Relaxed surfaces of PtPd2B (C2/c)

Miller indices refer to the conventional cell with roughly a = 8.8 Å, b = 5.1 Å, c = 5.6 Å, beta = 121.3°. A slab's termination, or an adsorbate's site, needn't be the most stable one. Unless it was free, the lattice is the bulk crystal's, which may come from another functional.

A (11-1) slab (6 B, 12 Pd and 6 Pt atoms), relaxed in r2SCAN with the first 12 atoms held:
24
Lattice="5.0296 0 0 0.1442 5.6212 0 0 0 24.413" pbc="T T F"
Pd 0.978 2.509 5.999
Pd 1.715 5.289 5.986
Pd 4.218 0.374 7.101
Pt 3.339 3.169 7.172
B 5.079 2.21 7.742
B 2.622 5.027 7.75
Pt 1.725 1.206 8.487
Pd 0.876 4.033 8.477
Pd 4.152 1.927 9.664
Pd 3.518 4.739 9.693
Pd 1.738 2.63 10.885
Pt 0.914 5.447 10.883
B 5.016 1.628 11.556
B 2.609 4.45 11.56
Pt 4.322 3.462 12.21
Pd 3.28 0.647 12.27
Pd 0.826 1.306 13.443
Pd 1.758 4.032 13.418
Pd 4.339 4.738 14.703
Pt 3.35 1.938 14.796
B 4.984 0.912 15.441
B 2.626 3.75 15.408
Pt 1.758 0.029 15.75
Pd 0.83 2.816 15.871

A (11-1) slab (6 B, 12 Pd and 6 Pt atoms), relaxed in r2SCAN with the first 12 atoms held:
24
Lattice="5.0296 0 0 0.1442 5.6212 0 0 0 24.413" pbc="T T F"
Pd 0.825 2.821 6.038
Pt 1.755 0.034 6.152
B 4.983 0.921 6.472
B 2.616 3.753 6.51
Pt 3.35 1.943 7.13
Pd 4.331 4.747 7.196
Pd 0.847 1.296 8.469
Pd 1.732 4.04 8.492
Pd 3.314 0.636 9.667
Pt 4.282 3.441 9.664
B 5.041 1.633 10.347
B 2.598 4.444 10.347
Pd 1.746 2.619 11.028
Pt 0.903 5.431 11.015
Pd 4.176 1.939 12.243
Pd 3.484 4.779 12.217
Pt 1.727 1.24 13.436
Pd 0.855 4.067 13.436
B 5.077 2.241 14.176
B 2.603 5.053 14.17
Pt 3.328 3.194 14.728
Pd 4.207 0.404 14.812
Pd 0.969 2.546 15.919
Pd 1.701 5.32 15.933

A (11-1) slab with H added as an adsorbate (12 B, 1 H, 24 Pd and 12 Pt atoms), relaxed in r2SCAN with the first 24 atoms held:
49
Lattice="-4.8855 5.6212 0 -5.1738 -5.6212 0 0 0 24.413" pbc="T T F"
Pd -4.349 -2.8 6.038
Pd -4.205 2.821 6.038
Pt -8.304 0.034 6.152
Pt -3.274 0.034 6.152
B -5.22 -4.7 6.472
B -7.587 -1.868 6.51
B -2.558 -1.868 6.51
B -5.076 0.921 6.472
Pt -6.853 -3.678 7.13
Pt -6.709 1.943 7.13
Pd -5.872 -0.874 7.196
Pd -0.843 -0.874 7.196
Pd -4.326 -4.325 8.469
Pd -8.471 -1.581 8.492
Pd -3.441 -1.581 8.492
Pd -4.182 1.296 8.469
Pt -5.921 -2.181 9.664
Pd -6.745 0.636 9.667
Pd -1.716 0.636 9.667
Pt -5.777 3.441 9.664
B -5.163 -3.988 10.347
B -7.605 -1.177 10.347
B -2.576 -1.177 10.347
B -5.018 1.633 10.347
Pd -3.428 -2.999 11.025
Pt -9.291 -0.181 11.028
Pt -4.269 -0.192 11.013
Pd -3.282 2.62 11.03
Pd -6.698 -0.878 12.223
Pd -1.676 -0.85 12.21
Pd -5.89 1.913 12.238
Pd -6.026 -3.671 12.262
Pd -4.306 -1.584 13.439
Pt -8.34 1.202 13.422
Pt -3.287 1.221 13.419
Pd -4.152 4.041 13.431
B -7.571 -0.588 14.146
B -4.964 2.218 14.149
B -5.115 -3.417 14.182
B -2.566 -0.577 14.16
Pt -6.708 3.185 14.707
Pt -6.809 -2.403 14.831
Pd -5.846 0.42 14.825
Pd -0.819 0.383 14.823
Pd -4.142 -3.169 15.917
Pd -3.483 -0.367 15.922
Pd -8.456 -0.341 15.948
Pd -4.073 2.475 15.932
H -7.728 -1.973 16.324

A (11-1) slab with H added as an adsorbate (12 B, 1 H, 24 Pd and 12 Pt atoms), relaxed in r2SCAN with the first 24 atoms held:
49
Lattice="-4.8855 5.6212 0 -5.1738 -5.6212 0 0 0 24.413" pbc="T T F"
Pd -4.349 -2.8 6.038
Pd -4.205 2.821 6.038
Pt -8.304 0.034 6.152
Pt -3.274 0.034 6.152
B -5.22 -4.7 6.472
B -7.587 -1.868 6.51
B -2.558 -1.868 6.51
B -5.076 0.921 6.472
Pt -6.853 -3.678 7.13
Pt -6.709 1.943 7.13
Pd -5.872 -0.874 7.196
Pd -0.843 -0.874 7.196
Pd -4.326 -4.325 8.469
Pd -8.471 -1.581 8.492
Pd -3.441 -1.581 8.492
Pd -4.182 1.296 8.469
Pt -5.921 -2.181 9.664
Pd -6.745 0.636 9.667
Pd -1.716 0.636 9.667
Pt -5.777 3.441 9.664
B -5.163 -3.988 10.347
B -7.605 -1.177 10.347
B -2.576 -1.177 10.347
B -5.018 1.633 10.347
Pd -3.428 -3.004 11.031
Pt -9.297 -0.186 11.024
Pt -4.273 -0.189 11.011
Pd -3.29 2.623 11.034
Pd -6.047 -3.678 12.241
Pd -6.717 -0.868 12.233
Pd -1.675 -0.851 12.213
Pd -5.884 1.922 12.247
Pd -4.3 -1.568 13.412
Pt -8.323 1.224 13.434
Pt -3.294 1.241 13.44
Pd -4.137 4.039 13.437
B -5.128 -3.413 14.125
B -7.602 -0.576 14.191
B -2.562 -0.573 14.155
B -4.982 2.226 14.181
Pt -6.731 3.187 14.724
Pt -6.829 -2.409 14.849
Pd -5.847 0.4 14.817
Pd -0.816 0.387 14.794
Pd -4.261 -3.041 15.916
Pd -8.504 -0.265 15.946
Pd -3.453 -0.288 15.922
Pd -4.076 2.563 15.924
H -5.912 -2.324 16.259

A (11-1) slab with H added as an adsorbate (12 B, 1 H, 24 Pd and 12 Pt atoms), relaxed in r2SCAN with the first 24 atoms held:
49
Lattice="-4.8855 5.6212 0 -5.1738 -5.6212 0 0 0 24.413" pbc="T T F"
Pd -4.349 -2.8 6.038
Pd -4.205 2.821 6.038
Pt -8.304 0.034 6.152
Pt -3.274 0.034 6.152
B -5.22 -4.7 6.472
B -7.587 -1.868 6.51
B -2.558 -1.868 6.51
B -5.076 0.921 6.472
Pt -6.853 -3.678 7.13
Pt -6.709 1.943 7.13
Pd -5.872 -0.874 7.196
Pd -0.843 -0.874 7.196
Pd -4.326 -4.325 8.469
Pd -8.471 -1.581 8.492
Pd -3.441 -1.581 8.492
Pd -4.182 1.296 8.469
Pt -5.921 -2.181 9.664
Pd -6.745 0.636 9.667
Pd -1.716 0.636 9.667
Pt -5.777 3.441 9.664
B -5.163 -3.988 10.347
B -7.605 -1.177 10.347
B -2.576 -1.177 10.347
B -5.018 1.633 10.347
Pd -3.43 -3.001 11.034
Pt -9.301 -0.189 11.023
Pt -4.269 -0.187 11.012
Pd -3.283 2.618 11.028
Pd -6.043 -3.704 12.246
Pd -6.712 -0.862 12.211
Pd -1.69 -0.844 12.223
Pd -5.881 1.937 12.24
Pd -4.307 -1.583 13.433
Pt -8.332 1.221 13.431
Pt -3.302 1.21 13.441
Pd -4.192 4.053 13.438
B -5.142 -3.394 14.145
B -7.616 -0.587 14.145
B -2.565 -0.585 14.189
B -4.979 2.221 14.173
Pt -6.884 -2.423 14.733
Pt -6.723 3.179 14.733
Pd -5.869 0.384 14.792
Pd -0.854 0.426 14.897
Pd -4.229 -3.167 15.928
Pd -3.531 -0.414 15.937
Pd -4.034 2.434 15.918
Pd -8.494 -0.425 15.97
H -4.846 -4.777 16.369

A (11-1) slab with H added as an adsorbate (12 B, 1 H, 24 Pd and 12 Pt atoms), relaxed in r2SCAN with the first 24 atoms held:
49
Lattice="-4.8855 5.6212 0 -5.1738 -5.6212 0 0 0 24.413" pbc="T T F"
Pd -4.196 -3.112 5.999
Pd -8.489 -0.332 5.986
Pd -3.459 -0.332 5.986
Pd -4.052 2.509 5.999
Pd -5.841 0.374 7.101
Pd -0.812 0.374 7.101
Pt -6.864 -2.453 7.172
Pt -6.72 3.169 7.172
B -5.124 -3.412 7.742
B -7.582 -0.595 7.75
B -2.552 -0.595 7.75
B -4.98 2.21 7.742
Pd -4.298 -1.588 8.477
Pt -8.334 1.206 8.487
Pt -3.305 1.206 8.487
Pd -4.154 4.033 8.477
Pd -6.052 -3.694 9.664
Pd -6.686 -0.882 9.693
Pd -1.656 -0.882 9.693
Pd -5.907 1.927 9.664
Pd -3.436 -2.991 10.885
Pt -9.289 -0.174 10.883
Pt -4.26 -0.174 10.883
Pd -3.292 2.63 10.885
B -5.18 -3.989 11.554
B -7.599 -1.174 11.558
B -2.562 -1.169 11.559
B -5.046 1.627 11.553
Pt -5.887 -2.157 12.209
Pt -5.74 3.459 12.221
Pd -6.785 0.647 12.267
Pd -1.731 0.645 12.284
Pd -8.466 -1.568 13.416
Pd -3.43 -1.548 13.418
Pd -4.17 1.305 13.447
Pd -4.372 -4.245 13.475
Pd -5.905 -0.876 14.689
Pd -0.857 -0.826 14.699
Pt -6.724 1.941 14.743
Pt -1.745 1.933 14.858
B -2.518 -1.866 15.356
B -7.639 -1.847 15.409
B -5.056 0.96 15.362
B -5.245 -4.645 15.471
Pt -8.334 0.069 15.74
Pt -3.334 -0.019 15.908
Pd -4.254 2.845 15.882
Pd -4.317 -2.742 15.974
H -4.231 -1.013 16.881

A (11-1) slab with S added as an adsorbate (12 B, 24 Pd, 12 Pt and 1 S atoms), relaxed in r2SCAN with the first 24 atoms held:
49
Lattice="-4.8855 5.6212 0 -5.1738 -5.6212 0 0 0 24.413" pbc="T T F"
Pd -4.349 -2.8 6.038
Pd -4.205 2.821 6.038
Pt -8.304 0.034 6.152
Pt -3.274 0.034 6.152
B -5.22 -4.7 6.472
B -7.587 -1.868 6.51
B -2.558 -1.868 6.51
B -5.076 0.921 6.472
Pt -6.853 -3.678 7.13
Pt -6.709 1.943 7.13
Pd -5.872 -0.874 7.196
Pd -0.843 -0.874 7.196
Pd -4.326 -4.325 8.469
Pd -8.471 -1.581 8.492
Pd -3.441 -1.581 8.492
Pd -4.182 1.296 8.469
Pt -5.921 -2.181 9.664
Pd -6.745 0.636 9.667
Pd -1.716 0.636 9.667
Pt -5.777 3.441 9.664
B -5.163 -3.988 10.347
B -7.605 -1.177 10.347
B -2.576 -1.177 10.347
B -5.018 1.633 10.347
Pd -3.44 -3.002 11.041
Pt -9.276 -0.175 11.039
Pt -4.278 -0.198 11.007
Pd -3.279 2.626 11.012
Pd -1.651 -0.863 12.201
Pd -5.921 1.915 12.224
Pd -6.024 -3.692 12.271
Pd -6.721 -0.921 12.262
Pt -3.356 1.204 13.338
Pd -4.308 -1.561 13.441
Pt -8.323 1.172 13.443
Pd -4.168 4.045 13.449
B -2.534 -0.575 14.099
B -4.998 2.196 14.12
B -5.06 -3.392 14.161
B -7.574 -0.645 14.202
Pt -6.7 3.216 14.733
Pd -5.85 0.396 14.833
Pt -6.785 -2.463 14.906
Pd -0.831 0.422 14.907
Pd -4.127 -3.042 15.914
Pd -3.417 -0.224 15.916
Pd -8.456 -0.291 15.954
Pd -4.243 2.648 15.97
S -2.232 1.67 16.652

A (11-1) slab with S added as an adsorbate (12 B, 24 Pd, 12 Pt and 1 S atoms), relaxed in r2SCAN with the first 24 atoms held:
49
Lattice="-4.8855 5.6212 0 -5.1738 -5.6212 0 0 0 24.413" pbc="T T F"
Pd -4.196 -3.112 5.999
Pd -8.489 -0.332 5.986
Pd -3.459 -0.332 5.986
Pd -4.052 2.509 5.999
Pd -5.841 0.374 7.101
Pd -0.812 0.374 7.101
Pt -6.864 -2.453 7.172
Pt -6.72 3.169 7.172
B -5.124 -3.412 7.742
B -7.582 -0.595 7.75
B -2.552 -0.595 7.75
B -4.98 2.21 7.742
Pd -4.298 -1.588 8.477
Pt -8.334 1.206 8.487
Pt -3.305 1.206 8.487
Pd -4.154 4.033 8.477
Pd -6.052 -3.694 9.664
Pd -6.686 -0.882 9.693
Pd -1.656 -0.882 9.693
Pd -5.907 1.927 9.664
Pd -3.436 -2.991 10.885
Pt -9.289 -0.174 10.883
Pt -4.26 -0.174 10.883
Pd -3.292 2.63 10.885
B -7.605 -1.177 11.549
B -5.19 -3.99 11.557
B -2.565 -1.174 11.551
B -5.01 1.635 11.577
Pt -5.911 -2.163 12.227
Pd -6.774 0.642 12.241
Pd -1.744 0.644 12.272
Pt -5.768 3.443 12.254
Pd -4.319 -4.275 13.44
Pd -8.496 -1.572 13.416
Pd -3.483 -1.493 13.403
Pd -4.251 1.276 13.469
Pd -5.89 -0.821 14.734
Pd -0.83 -0.806 14.708
Pt -6.679 2.087 14.665
Pt -1.722 1.922 14.788
B -7.613 -1.87 15.346
B -5.2 -4.634 15.402
B -2.575 -1.816 15.357
Pt -8.243 0.042 15.787
Pt -3.354 -0.037 15.841
Pd -4.372 -2.78 15.899
Pd -4.162 2.777 15.88
B -6.268 0.736 16.14
S -4.899 0.922 17.314

A (31-2) slab (16 B, 32 Pd and 16 Pt atoms), relaxed in r2SCAN:
64
Lattice="5.6231 0 0 0.7918 16.8399 0 0 0 23.295" pbc="T T F"
Pt 5.515 12.982 7.534
Pd 3.047 1.672 8.11
Pd 1.39 7.026 8.095
Pd 4.678 15.579 8.088
Pd 0.604 10.112 8.153
B 1.013 14.524 8.223
Pt 2.204 4.349 8.269
B 3.322 6.022 8.251
Pd 3.416 10.65 8.421
Pd 2.767 13.534 8.421
Pd 0.273 2.3 8.47
Pd 5.089 5.043 8.482
Pt 4.128 7.899 8.526
Pt 1.757 16.411 8.529
B 5.159 11.699 8.991
B 2.805 0.051 9.31
B 5.987 8.364 9.293
Pd 1.317 11.811 10.247
Pt 4.579 0.417 10.344
Pd 3.741 3.234 10.259
Pt 2.138 8.788 10.319
Pd 6.175 14.567 10.32
Pd 2.948 6.095 10.396
B 5.591 2.207 10.495
B 3.085 10.592 10.48
Pt 0.855 4.069 10.714
Pd 5.736 6.774 10.735
Pd 4.98 9.613 10.742
Pt 4.134 12.459 10.651
Pd 3.381 15.193 10.699
Pd 1.79 1.2 10.788
B 2.682 4.404 11.604
B 5.891 13.005 11.691
Pd 1.16 16.209 12.507
Pd 5.191 2.216 12.596
Pt 4.439 4.95 12.643
Pd 3.592 7.796 12.552
Pd 2.837 10.635 12.56
Pt 2.095 13.34 12.58
B 5.488 6.817 12.815
B 2.982 15.203 12.8
Pd 5.624 11.314 12.899
Pt 3.202 0.153 12.951
Pd 2.398 2.842 12.975
Pd 1.633 5.598 13.048
Pt 0.811 8.621 12.976
Pd 4.832 14.175 13.036
B 4.976 0.518 13.985
B 2.586 9.046 14.002
B 3.414 5.711 14.304
Pt 1.192 0.998 14.766
Pt 4.445 9.51 14.769
Pd 3.483 12.366 14.813
Pd 2.676 15.109 14.825
Pd 0.183 3.875 14.874
Pd 5.156 6.76 14.874
B 5.251 11.387 15.044
Pt 0.746 13.06 15.026
B 1.937 2.885 15.072
Pd 2.346 7.297 15.141
Pd 3.894 1.83 15.207
Pd 1.56 10.384 15.2
Pd 5.526 15.738 15.185
Pt 3.058 4.427 15.761

A (31-2) slab with H added as an adsorbate (32 B, 1 H, 64 Pd and 32 Pt atoms), relaxed in r2SCAN with the first 66 atoms held:
129
Lattice="11.2462 0 0 0.7918 16.8399 0 0 0 23.295" pbc="T T F"
Pt 5.515 12.982 6.284
Pt 11.138 12.982 6.284
Pd 1.39 7.026 6.845
Pd 7.013 7.026 6.845
Pd 4.678 15.579 6.838
Pd 10.301 15.579 6.838
Pd 3.047 1.672 6.86
Pd 8.67 1.672 6.86
Pd 0.604 10.112 6.903
Pd 6.227 10.112 6.903
Pt 2.204 4.349 7.019
Pt 7.827 4.349 7.019
B 3.322 6.022 7.001
B 8.945 6.022 7.001
B 1.013 14.524 6.973
B 6.636 14.524 6.973
Pd 0.273 2.3 7.22
Pd 5.896 2.3 7.22
Pd 5.089 5.043 7.232
Pd 10.712 5.043 7.232
Pd 3.416 10.65 7.171
Pd 9.04 10.65 7.171
Pd 2.767 13.534 7.171
Pd 8.39 13.534 7.171
Pt 4.128 7.899 7.276
Pt 9.751 7.899 7.276
Pt 1.757 16.411 7.279
Pt 7.38 16.411 7.279
B 5.159 11.699 7.741
B 10.782 11.699 7.741
B 5.987 8.364 8.043
B 11.61 8.364 8.043
B 2.805 0.051 8.06
B 8.428 0.051 8.06
Pd 3.741 3.234 9.009
Pd 9.364 3.234 9.009
Pd 1.317 11.811 8.997
Pd 6.94 11.811 8.997
Pt 4.579 0.417 9.094
Pt 10.202 0.417 9.094
Pd 2.948 6.095 9.146
Pd 8.571 6.095 9.146
Pt 2.138 8.788 9.069
Pt 7.761 8.788 9.069
Pd 6.175 14.567 9.07
Pd 11.798 14.567 9.07
B 5.591 2.207 9.245
B 11.214 2.207 9.245
B 3.085 10.592 9.23
B 8.708 10.592 9.23
Pt 4.134 12.459 9.401
Pt 9.757 12.459 9.401
Pd 3.381 15.193 9.449
Pd 9.004 15.193 9.449
Pd 1.79 1.2 9.538
Pd 7.413 1.2 9.538
Pt 0.855 4.069 9.464
Pt 6.478 4.069 9.464
Pd 5.736 6.774 9.485
Pd 11.359 6.774 9.485
Pd 4.98 9.613 9.492
Pd 10.603 9.613 9.492
B 2.682 4.404 10.354
B 8.305 4.404 10.354
B 5.891 13.005 10.441
B 11.514 13.005 10.441
Pd 5.18 2.211 11.344
Pd 10.814 2.231 11.344
Pd 3.591 7.8 11.306
Pd 9.22 7.798 11.3
Pd 2.84 10.636 11.314
Pd 8.458 10.632 11.31
Pt 2.096 13.332 11.339
Pt 7.723 13.342 11.324
Pd 1.164 16.219 11.258
Pd 6.773 16.21 11.259
Pt 4.44 4.954 11.394
Pt 10.062 4.957 11.397
B 2.978 15.187 11.547
B 5.488 6.818 11.566
B 11.118 6.82 11.568
Pd 5.624 11.315 11.647
B 8.595 15.212 11.55
Pt 3.189 0.14 11.732
Pt 8.821 0.16 11.697
Pd 2.402 2.842 11.727
Pd 8.017 2.847 11.726
Pt 0.812 8.627 11.726
Pt 6.439 8.619 11.722
Pd 11.242 11.32 11.658
Pd 1.638 5.6 11.8
Pd 7.261 5.604 11.798
Pd 4.834 14.173 11.792
Pd 10.463 14.205 11.769
B 4.975 0.525 12.741
B 10.596 0.549 12.722
B 8.209 9.043 12.753
B 2.581 9.054 12.762
B 3.419 5.721 13.054
B 9.038 5.709 13.06
Pt 1.182 1.021 13.524
Pt 6.82 0.995 13.515
Pt 4.45 9.51 13.514
Pt 10.07 9.494 13.523
Pd 9.127 12.374 13.54
Pd 5.802 3.877 13.622
Pd 11.425 3.89 13.632
Pd 5.163 6.766 13.629
Pd 10.785 6.754 13.629
Pd 3.501 12.363 13.606
Pd 8.32 15.108 13.578
Pd 2.688 15.155 13.603
B 1.934 2.904 13.823
B 7.555 2.884 13.824
B 5.278 11.38 13.788
B 10.881 11.362 13.8
Pt 0.691 13.108 13.801
Pt 6.392 13.059 13.77
Pd 2.346 7.303 13.894
Pd 7.973 7.299 13.898
Pd 5.555 15.74 13.944
Pd 11.118 15.795 13.941
Pd 3.891 1.836 13.964
Pd 9.516 1.854 13.96
Pd 1.562 10.408 13.959
Pd 7.196 10.383 13.958
Pt 3.056 4.441 14.513
Pt 8.653 4.439 14.522
H 2.214 13.509 14.504

A (31-2) slab with H added as an adsorbate (32 B, 1 H, 64 Pd and 32 Pt atoms), relaxed in r2SCAN with the first 66 atoms held:
129
Lattice="11.2462 0 0 0.7918 16.8399 0 0 0 23.295" pbc="T T F"
Pt 5.515 12.982 6.284
Pt 11.138 12.982 6.284
Pd 1.39 7.026 6.845
Pd 7.013 7.026 6.845
Pd 4.678 15.579 6.838
Pd 10.301 15.579 6.838
Pd 3.047 1.672 6.86
Pd 8.67 1.672 6.86
Pd 0.604 10.112 6.903
Pd 6.227 10.112 6.903
Pt 2.204 4.349 7.019
Pt 7.827 4.349 7.019
B 3.322 6.022 7.001
B 8.945 6.022 7.001
B 1.013 14.524 6.973
B 6.636 14.524 6.973
Pd 0.273 2.3 7.22
Pd 5.896 2.3 7.22
Pd 5.089 5.043 7.232
Pd 10.712 5.043 7.232
Pd 3.416 10.65 7.171
Pd 9.04 10.65 7.171
Pd 2.767 13.534 7.171
Pd 8.39 13.534 7.171
Pt 4.128 7.899 7.276
Pt 9.751 7.899 7.276
Pt 1.757 16.411 7.279
Pt 7.38 16.411 7.279
B 5.159 11.699 7.741
B 10.782 11.699 7.741
B 5.987 8.364 8.043
B 11.61 8.364 8.043
B 2.805 0.051 8.06
B 8.428 0.051 8.06
Pd 3.741 3.234 9.009
Pd 9.364 3.234 9.009
Pd 1.317 11.811 8.997
Pd 6.94 11.811 8.997
Pt 4.579 0.417 9.094
Pt 10.202 0.417 9.094
Pd 2.948 6.095 9.146
Pd 8.571 6.095 9.146
Pt 2.138 8.788 9.069
Pt 7.761 8.788 9.069
Pd 6.175 14.567 9.07
Pd 11.798 14.567 9.07
B 5.591 2.207 9.245
B 11.214 2.207 9.245
B 3.085 10.592 9.23
B 8.708 10.592 9.23
Pt 4.134 12.459 9.401
Pt 9.757 12.459 9.401
Pd 3.381 15.193 9.449
Pd 9.004 15.193 9.449
Pd 1.79 1.2 9.538
Pd 7.413 1.2 9.538
Pt 0.855 4.069 9.464
Pt 6.478 4.069 9.464
Pd 5.736 6.774 9.485
Pd 11.359 6.774 9.485
Pd 4.98 9.613 9.492
Pd 10.603 9.613 9.492
B 2.682 4.404 10.354
B 8.305 4.404 10.354
B 5.891 13.005 10.441
B 11.514 13.005 10.441
Pd 5.189 2.219 11.345
Pd 10.812 2.224 11.346
Pd 3.592 7.804 11.303
Pd 9.214 7.794 11.297
Pd 2.837 10.642 11.312
Pd 8.453 10.631 11.31
Pt 2.088 13.34 11.347
Pt 7.722 13.344 11.324
Pd 1.157 16.218 11.257
Pd 6.779 16.21 11.257
Pt 4.437 4.952 11.397
Pt 10.061 4.954 11.398
B 2.975 15.205 11.548
B 5.486 6.815 11.566
B 11.113 6.822 11.566
Pd 5.622 11.315 11.65
Pd 11.228 11.317 11.645
B 8.599 15.207 11.555
Pt 3.202 0.152 11.703
Pt 8.821 0.155 11.705
Pd 2.397 2.843 11.726
Pd 8.017 2.846 11.726
Pt 0.816 8.628 11.734
Pt 6.433 8.619 11.72
Pd 1.636 5.602 11.796
Pd 7.259 5.603 11.795
Pd 4.827 14.173 11.784
Pd 10.472 14.194 11.782
B 4.976 0.525 12.734
B 10.597 0.535 12.733
B 8.202 9.037 12.75
B 2.59 9.045 12.764
B 3.414 5.705 13.061
B 9.037 5.701 13.062
Pt 1.19 1.001 13.52
Pt 6.816 0.996 13.516
Pt 4.458 9.502 13.514
Pt 10.067 9.488 13.511
Pd 9.101 12.372 13.538
Pd 5.804 3.88 13.627
Pd 11.426 3.883 13.63
Pd 5.16 6.753 13.627
Pd 10.782 6.75 13.627
Pd 3.52 12.375 13.599
Pd 2.671 15.127 13.571
Pd 8.313 15.108 13.58
B 1.931 2.889 13.823
B 7.555 2.885 13.825
B 5.285 11.368 13.799
B 10.846 11.368 13.782
Pt 0.691 13.085 13.835
Pt 6.375 13.063 13.769
Pd 2.347 7.294 13.892
Pd 7.971 7.295 13.895
Pd 1.554 10.411 13.94
Pd 5.538 15.74 13.932
Pd 11.138 15.763 13.944
Pd 3.893 1.84 13.953
Pd 9.518 1.852 13.953
Pd 7.199 10.379 13.964
Pt 3.047 4.429 14.522
Pt 8.658 4.434 14.526
H 1.984 12.398 14.663

A (31-2) slab with S added as an adsorbate (32 B, 64 Pd, 32 Pt and 1 S atoms), relaxed in r2SCAN with the first 66 atoms held:
129
Lattice="11.2462 0 0 0.7918 16.8399 0 0 0 23.295" pbc="T T F"
Pt 5.515 12.982 6.284
Pt 11.138 12.982 6.284
Pd 1.39 7.026 6.845
Pd 7.013 7.026 6.845
Pd 4.678 15.579 6.838
Pd 10.301 15.579 6.838
Pd 3.047 1.672 6.86
Pd 8.67 1.672 6.86
Pd 0.604 10.112 6.903
Pd 6.227 10.112 6.903
Pt 2.204 4.349 7.019
Pt 7.827 4.349 7.019
B 3.322 6.022 7.001
B 8.945 6.022 7.001
B 1.013 14.524 6.973
B 6.636 14.524 6.973
Pd 0.273 2.3 7.22
Pd 5.896 2.3 7.22
Pd 5.089 5.043 7.232
Pd 10.712 5.043 7.232
Pd 3.416 10.65 7.171
Pd 9.04 10.65 7.171
Pd 2.767 13.534 7.171
Pd 8.39 13.534 7.171
Pt 4.128 7.899 7.276
Pt 9.751 7.899 7.276
Pt 1.757 16.411 7.279
Pt 7.38 16.411 7.279
B 5.159 11.699 7.741
B 10.782 11.699 7.741
B 5.987 8.364 8.043
B 11.61 8.364 8.043
B 2.805 0.051 8.06
B 8.428 0.051 8.06
Pd 3.741 3.234 9.009
Pd 9.364 3.234 9.009
Pd 1.317 11.811 8.997
Pd 6.94 11.811 8.997
Pt 4.579 0.417 9.094
Pt 10.202 0.417 9.094
Pd 2.948 6.095 9.146
Pd 8.571 6.095 9.146
Pt 2.138 8.788 9.069
Pt 7.761 8.788 9.069
Pd 6.175 14.567 9.07
Pd 11.798 14.567 9.07
B 5.591 2.207 9.245
B 11.214 2.207 9.245
B 3.085 10.592 9.23
B 8.708 10.592 9.23
Pt 4.134 12.459 9.401
Pt 9.757 12.459 9.401
Pd 3.381 15.193 9.449
Pd 9.004 15.193 9.449
Pd 1.79 1.2 9.538
Pd 7.413 1.2 9.538
Pt 0.855 4.069 9.464
Pt 6.478 4.069 9.464
Pd 5.736 6.774 9.485
Pd 11.359 6.774 9.485
Pd 4.98 9.613 9.492
Pd 10.603 9.613 9.492
B 2.682 4.404 10.354
B 8.305 4.404 10.354
B 5.891 13.005 10.441
B 11.514 13.005 10.441
Pd 5.18 2.217 11.343
Pd 10.824 2.274 11.345
Pd 3.591 7.798 11.297
Pd 9.215 7.794 11.296
Pd 8.47 10.637 11.309
Pd 2.836 10.653 11.315
Pt 7.717 13.353 11.321
Pd 1.144 16.215 11.294
Pd 6.785 16.219 11.26
Pt 4.443 4.954 11.39
Pt 10.058 4.967 11.398
Pt 2.08 13.364 11.384
B 2.982 15.204 11.514
B 5.486 6.816 11.566
B 11.115 6.823 11.568
Pd 5.632 11.31 11.639
B 8.617 15.219 11.553
Pt 3.201 0.151 11.728
Pt 8.824 0.183 11.701
Pd 2.409 2.854 11.727
Pd 8.014 2.859 11.736
Pt 0.812 8.624 11.72
Pt 6.437 8.616 11.71
Pd 11.263 11.311 11.673
Pd 1.641 5.607 11.795
Pd 7.262 5.612 11.798
Pd 4.829 14.18 11.789
Pd 10.46 14.172 11.786
B 4.986 0.547 12.742
B 10.596 0.655 12.704
B 2.59 9.044 12.743
B 8.2 9.049 12.746
B 3.422 5.726 13.049
B 9.036 5.724 13.06
Pt 6.826 1.012 13.524
Pt 1.172 1.091 13.537
Pt 4.448 9.505 13.51
Pt 10.062 9.451 13.523
Pd 9.098 12.338 13.529
Pd 5.8 3.884 13.624
Pd 11.422 3.927 13.646
Pd 10.794 6.749 13.633
Pd 5.166 6.767 13.63
Pd 3.508 12.385 13.606
Pd 8.3 15.099 13.568
Pd 2.769 15.298 13.652
B 7.556 2.904 13.843
B 1.945 2.967 13.819
B 10.837 11.308 13.805
B 5.252 11.382 13.779
Pt 0.723 12.998 13.819
Pt 6.367 13.058 13.767
Pd 2.35 7.303 13.894
Pd 7.974 7.307 13.905
Pd 1.574 10.369 13.948
Pd 7.178 10.38 13.947
Pd 5.571 15.755 13.937
Pd 11.006 15.861 13.926
Pd 3.884 1.844 13.967
Pd 9.506 1.901 13.984
Pt 3.092 4.465 14.531
Pt 8.638 4.475 14.536
S 1.212 14.655 15.245
